Relaxed structures: Im-3m V(110) on P63/mmc WSe2(0001)

8 cells of V(110) on 5 of WSe2(0001), with [001] along [1-100]; the film is strained by −2.1% and −4.1% in the plane and +4.0% along its normal. The learned potential PET-MAD placed the film on the substrate, for up to three pairs of terminations. DFT then relaxed up to 6 Å on each side of the interface, with the rest of the substrate held and the rest of the film rigid, and the same atoms of each slab alone.

The interface (Se40V48W20), relaxed in r2SCAN+rVV10:
108
Lattice="0 5.7146 0 -8.2483 -2.8573 0 0 0 50.4" pbc="T T F"
Se -6.592 -1.912 7.117
Se -8.242 0.946 7.117
Se -4.942 0.946 7.117
Se -1.643 0.946 7.117
Se -3.293 3.803 7.117
W -8.245 -0.959 8.78
W -4.945 -0.959 8.78
W -6.595 1.898 8.78
W -3.296 1.898 8.78
W -1.646 4.755 8.78
Se -6.595 -1.912 10.441
Se -8.245 0.945 10.441
Se -4.945 0.945 10.441
Se -1.646 0.945 10.441
Se -3.296 3.802 10.441
Se -4.949 -0.952 13.757
Se -6.599 1.905 13.757
Se -3.299 1.905 13.757
Se 0 1.905 13.757
Se -1.65 4.762 13.757
W -6.599 -1.905 15.423
W -4.949 0.952 15.423
W -1.65 0.952 15.423
W -3.299 3.81 15.423
W 0 3.81 15.423
Se -4.949 -0.952 17.089
Se -6.599 1.905 17.089
Se -3.299 1.905 17.089
Se 0 1.905 17.089
Se -1.65 4.762 17.089
Se -6.599 -1.905 20.299
Se -4.949 0.952 20.299
Se -1.65 0.952 20.299
Se -3.299 3.81 20.299
Se 0 3.81 20.299
W -4.949 -0.952 21.965
W -6.599 1.905 21.965
W -3.299 1.905 21.965
W 0 1.905 21.965
W -1.65 4.762 21.965
Se -6.599 -1.905 23.631
Se -4.949 0.952 23.631
Se -1.65 0.952 23.631
Se -3.299 3.81 23.631
Se 0 3.81 23.631
Se -4.949 -0.918 26.862
Se -6.604 1.928 26.875
Se -3.315 1.934 26.86
Se -0.014 1.938 26.862
Se -1.646 4.791 26.859
W -6.605 -1.855 28.498
W -4.945 0.972 28.538
W -1.671 0.985 28.509
W -3.292 3.844 28.507
W -0.015 3.83 28.536
Se -6.606 1.966 30.177
Se -3.297 1.955 30.238
Se -1.667 4.808 30.243
Se -8.244 -0.948 30.327
Se -4.968 -0.949 30.334
V -4.586 0.666 32.442
V -0.447 3.509 32.449
V -6.626 -0.821 32.556
V -2.466 -0.772 32.602
V -0.456 0.634 32.583
V -6.641 2.064 32.623
V -2.554 2.079 32.615
V -4.556 3.493 32.589
V -6.634 -2.204 34.744
V -4.569 -0.773 34.692
V -6.634 0.636 34.713
V -2.516 0.657 34.748
V -4.57 2.078 34.731
V -0.454 2.08 34.696
V -2.504 3.515 34.748
V -0.448 4.934 34.73
V -6.635 -0.769 36.901
V -2.51 -0.77 36.903
V -4.57 0.659 36.894
V -0.442 0.655 36.913
V -6.634 2.085 36.9
V -2.51 2.088 36.907
V -4.581 3.515 36.914
V -0.449 3.516 36.896
V -6.635 -2.197 39.117
V -4.573 -0.768 39.117
V -6.635 0.66 39.117
V -2.51 0.66 39.117
V -4.573 2.089 39.117
V -0.449 2.089 39.117
V -2.51 3.518 39.117
V -0.449 4.946 39.117
V -6.634 -0.771 41.304
V -2.51 -0.771 41.304
V -4.572 0.657 41.304
V -0.448 0.657 41.304
V -6.634 2.086 41.304
V -2.51 2.086 41.304
V -4.572 3.515 41.304
V -0.448 3.515 41.304
V -6.633 -2.202 43.364
V -4.571 -0.773 43.364
V -6.633 0.655 43.364
V -2.509 0.655 43.364
V -4.571 2.084 43.364
V -0.447 2.084 43.364
V -2.509 3.512 43.364
V -0.447 4.941 43.364

The strained slab of Im-3m V(110) alone (V48), relaxed in r2SCAN+rVV10:
48
Lattice="0 5.7146 0 -8.2483 -2.8573 0 0 0 24" pbc="T T F"
V -6.634 -0.756 6.617
V -2.511 -0.755 6.617
V -4.574 0.674 6.618
V -0.449 0.672 6.618
V -6.634 2.101 6.617
V -2.512 2.102 6.617
V -4.574 3.531 6.618
V -0.448 3.53 6.618
V -6.635 -2.184 8.708
V -4.573 -0.755 8.708
V -6.635 0.673 8.708
V -2.511 0.673 8.707
V -4.573 2.102 8.708
V -0.449 2.102 8.707
V -2.51 3.531 8.707
V -0.449 4.959 8.707
V -6.635 -0.755 10.876
V -2.51 -0.755 10.875
V -4.572 0.674 10.876
V -0.448 0.673 10.875
V -6.635 2.102 10.875
V -2.51 2.102 10.875
V -4.572 3.531 10.876
V -0.448 3.531 10.875
V -6.634 -2.184 13.088
V -4.572 -0.755 13.088
V -6.634 0.673 13.088
V -2.51 0.673 13.088
V -4.572 2.102 13.088
V -0.448 2.102 13.088
V -2.51 3.531 13.088
V -0.448 4.959 13.088
V -6.633 -0.758 15.275
V -2.509 -0.758 15.275
V -4.571 0.67 15.275
V -0.447 0.67 15.275
V -6.633 2.099 15.275
V -2.509 2.099 15.275
V -4.571 3.528 15.275
V -0.447 3.528 15.275
V -6.633 -2.189 17.335
V -4.571 -0.76 17.335
V -6.633 0.668 17.335
V -2.509 0.668 17.335
V -4.571 2.097 17.335
V -0.446 2.097 17.335
V -2.509 3.525 17.335
V -0.446 4.954 17.335
